Relaxed surfaces of CrSF (Pmmn)

Miller indices refer to the conventional cell with roughly a = 3.2 Å, b = 4.8 Å, c = 6.0 Å. A slab's termination, or an adsorbate's site, needn't be the most stable one. Unless it was free, the lattice is the bulk crystal's, which may come from another functional.

A (001) slab (4 Cr, 4 F and 4 S atoms), relaxed in r2SCAN+rVV10:
12
Lattice="3.2126 0 0 0 4.7554 0 0 0 24.7521" pbc="T T F"
F 2.409 1.189 7.151
Cr 0.803 1.189 8.321
S 0.803 3.567 8.677
S 2.409 1.189 10.046
Cr 2.409 3.567 10.403
F 0.803 3.567 11.581
F 2.409 1.189 13.172
Cr 0.803 1.189 14.35
S 0.803 3.567 14.706
S 2.409 1.189 16.076
Cr 2.409 3.567 16.43
F 0.803 3.567 17.6
